Relaxed surfaces of BaRh2Ge2 (I4/mmm)

Miller indices refer to the conventional cell with roughly a = 4.2 Å, c = 11.6 Å. A slab's termination, or an adsorbate's site, needn't be the most stable one. Unless it was free, the lattice is the bulk crystal's, which may come from another functional.

A (001) slab with Ba beyond the crystal's formula (3 Ba, 4 Ge and 4 Rh atoms), relaxed in r2SCAN:
11
Lattice="4.1856 0 0 0 4.1856 0 0 0 28.017" pbc="T T F"
Ba 0 0 8.163
Ge 2.093 2.093 9.66
Rh 2.093 0 10.963
Rh 0 2.093 10.963
Ge 0 0 12.193
Ba 2.093 2.093 14.008
Ge 0 0 15.824
Rh 2.093 0 17.054
Rh 0 2.093 17.054
Ge 2.093 2.093 18.357
Ba 0 0 19.854

A (001) slab (4 Ba, 8 Ge and 8 Rh atoms), relaxed in r2SCAN:
20
Lattice="5.9193 0 0 0 5.9193 0 0 0 28.017" pbc="T T F"
Ba 0 0 8.209
Ge 2.96 0 9.662
Ge 0 2.96 9.662
Rh 1.487 1.487 10.943
Rh 4.432 1.487 10.943
Rh 1.487 4.432 10.943
Rh 4.432 4.432 10.943
Ge 0 0 12.157
Ge 2.96 2.96 12.169
Ba 2.96 0 14.008
Ba 0 2.96 14.008
Ge 2.96 2.96 15.848
Ge 0 0 15.86
Rh 1.487 1.487 17.074
Rh 4.432 1.487 17.074
Rh 1.487 4.432 17.074
Rh 4.432 4.432 17.074
Ge 2.96 0 18.355
Ge 0 2.96 18.355
Ba 0 0 19.808

A (001) slab with Ge2 beyond the crystal's formula (4 Ba, 10 Ge and 8 Rh atoms), relaxed in r2SCAN:
22
Lattice="5.9193 0 0 0 5.9193 0 0 0 28.017" pbc="T T F"
Ba 2.96 2.96 8.159
Ge 0 0 9.103
Ge 2.96 0 9.619
Ge 0 2.96 9.619
Rh 1.452 1.452 10.97
Rh 4.467 1.452 10.97
Rh 1.452 4.467 10.97
Rh 4.467 4.467 10.97
Ge 2.96 2.96 12.141
Ge 0 0 12.286
Ba 2.96 0 14.008
Ba 0 2.96 14.008
Ge 0 0 15.731
Ge 2.96 2.96 15.876
Rh 1.452 1.452 17.047
Rh 4.467 1.452 17.047
Rh 1.452 4.467 17.047
Rh 4.467 4.467 17.047
Ge 2.96 0 18.398
Ge 0 2.96 18.398
Ge 0 0 18.914
Ba 2.96 2.96 19.858

A (001) slab with Ge2Rh2 beyond the crystal's formula (1 Ba, 4 Ge and 4 Rh atoms), relaxed in r2SCAN:
9
Lattice="4.1856 0 0 0 4.1856 0 0 0 24.3839" pbc="T T F"
Ge 0 0 8.085
Rh 2.093 0 9.303
Rh 0 2.093 9.303
Ge 2.093 2.093 10.512
Ba 0 0 12.192
Ge 2.093 2.093 13.871
Rh 2.093 0 15.081
Rh 0 2.093 15.081
Ge 0 0 16.299
